Relaxed surfaces of FeCoAl2 (P4/mmm)

Miller indices refer to the conventional cell with roughly a = 4.0 Å, c = 2.8 Å. A slab's termination, or an adsorbate's site, needn't be the most stable one. Unless it was free, the lattice is the bulk crystal's, which may come from another functional.

A (111) slab (12 Al, 6 Co and 6 Fe atoms, net moment 5.4 μB), relaxed in r2SCAN:
24
Lattice="4.9641 0 0 1.6331 4.6878 0 0 0 24.2559" pbc="T T F"
Al 2.355 0.006 6.947
Al 0.78 2.222 6.947
Co 3.268 2.322 7.095
Fe 6.441 4.577 7.173
Fe 5.055 3.592 8.997
Co 1.711 1.216 9.099
Al 4.187 1.242 9.13
Al 2.55 3.546 9.13
Co 0.049 0.035 11.12
Al 2.532 0.036 11.117
Al 0.867 2.379 11.117
Fe 3.35 2.38 11.12
Fe 1.679 1.193 13.136
Al 4.162 1.194 13.139
Al 2.497 3.537 13.139
Co 4.98 3.539 13.136
Al 2.479 0.028 15.126
Al 0.842 2.332 15.126
Co 3.318 2.358 15.157
Fe 6.571 4.669 15.259
Fe 5.185 3.684 17.083
Co 1.761 1.251 17.161
Al 4.249 1.352 17.309
Al 2.674 3.568 17.309

A (100) slab (6 Al, 3 Co and 3 Fe atoms, net moment 2.8 μB), relaxed in r2SCAN with the first 4 atoms held:
12
Lattice="2.8472 0 0 0 4.0664 0 0 0 24.306" pbc="T T F"
Fe 0 0 11.136
Al 1.424 2.033 11.136
Al 1.424 0 13.17
Co 0 2.033 13.17
Al 1.424 2.033 6.984
Fe 0 0 7.157
Co 0 2.033 9.071
Al 1.424 0 9.199
Fe 0 0 15.218
Al 1.424 2.033 15.197
Co 0 2.033 17.202
Al 1.424 0 17.347

A (112) slab (36 Al, 18 Co and 18 Fe atoms, net moment 22.8 μB), relaxed in r2SCAN:
72
Lattice="5.7508 0 0 0 12.8341 0 0 0 25.6223" pbc="T T F"
Al 1.437 12.27 7.17
Al 4.314 12.27 7.17
Co 2.875 1.265 7.714
Fe 0 1.354 7.806
Fe 0 7.277 7.763
Co 2.875 7.483 7.852
Al 1.478 3.264 8.215
Al 4.273 3.264 8.215
Al 1.501 9.467 8.253
Al 4.25 9.467 8.253
Fe 2.875 5.197 8.82
Co 0 11.392 8.905
Fe 2.875 11.419 8.941
Co 0 5.166 8.97
Al 1.472 0.535 9.639
Al 4.279 0.535 9.639
Al 1.478 6.996 9.77
Al 4.273 6.996 9.77
Fe 0 2.481 10.067
Fe 0 8.893 10.143
Co 2.875 2.547 10.195
Co 2.875 8.932 10.28
Al 1.431 4.444 10.898
Al 4.32 4.444 10.898
Al 1.426 10.824 10.889
Al 4.325 10.824 10.889
Co 0 12.77 11.525
Co 0 6.347 11.592
Fe 2.875 12.818 11.64
Fe 2.875 6.4 11.736
Al 1.389 1.936 12.092
Al 4.362 1.936 12.092
Al 1.387 8.345 12.155
Al 4.364 8.345 12.155
Fe 0 3.79 12.811
Co 2.875 3.79 12.811
Fe 0 10.207 12.811
Co 2.875 10.207 12.811
Al 1.389 5.644 13.53
Al 4.362 5.644 13.53
Al 1.387 12.069 13.467
Al 4.364 12.069 13.467
Fe 2.875 1.18 13.886
Co 0 1.233 14.03
Fe 2.875 7.597 13.982
Co 0 7.644 14.098
Al 1.431 3.136 14.724
Al 4.32 3.136 14.724
Al 1.426 9.59 14.733
Al 4.325 9.59 14.733
Co 2.875 11.482 15.342
Co 2.875 5.033 15.427
Fe 0 11.521 15.48
Fe 0 5.099 15.555
Al 1.478 0.584 15.852
Al 4.273 0.584 15.852
Al 1.472 7.045 15.983
Al 4.279 7.045 15.983
Co 0 2.414 16.652
Co 0 9.022 16.717
Fe 2.875 8.995 16.681
Fe 2.875 2.383 16.802
Al 1.478 4.316 17.407
Al 4.273 4.316 17.407
Al 1.501 10.947 17.369
Al 4.25 10.947 17.369
Co 2.875 0.097 17.77
Fe 0 6.226 17.816
Fe 0 0.303 17.859
Co 2.875 6.315 17.908
Al 1.437 8.144 18.452
Al 4.314 8.144 18.452

A (101) slab (20 Al, 10 Co and 10 Fe atoms, net moment 8.1 μB), relaxed in r2SCAN:
40
Lattice="4.9641 0 0 0 8.1328 0 0 0 25.8018" pbc="T T F"
Al 2.586 0 7.047
Fe 0.094 0 7.262
Co 3.233 2.031 8.238
Al 0.769 2.164 8.197
Al 0.769 5.968 8.197
Co 3.233 6.101 8.238
Fe 1.501 0 9.298
Al 4.174 4.066 9.312
Fe 1.742 4.066 9.417
Al 4.016 0 9.474
Al 2.418 1.984 10.58
Co 4.911 2.038 10.553
Al 2.418 6.149 10.58
Co 4.911 6.095 10.553
Al 0.768 0 11.745
Al 0.759 4.066 11.737
Fe 3.231 4.066 11.655
Fe 3.259 0 11.771
Co 1.601 2.033 12.901
Al 4.083 2.033 12.901
Co 1.601 6.1 12.901
Al 4.083 6.1 12.901
Fe 4.906 4.066 14.031
Al 2.442 0 14.065
Fe 4.934 0 14.147
Al 2.433 4.066 14.056
Co 3.255 2.029 15.248
Al 0.783 2.083 15.222
Al 0.783 6.05 15.222
Co 3.255 6.104 15.248
Al 4.15 4.066 16.328
Fe 1.459 0 16.385
Al 3.992 0 16.489
Fe 1.7 4.066 16.504
Al 2.433 1.902 17.605
Co 4.932 2.035 17.564
Co 4.932 6.098 17.564
Al 2.433 6.231 17.605
Fe 3.108 4.066 18.54
Al 0.615 4.066 18.755
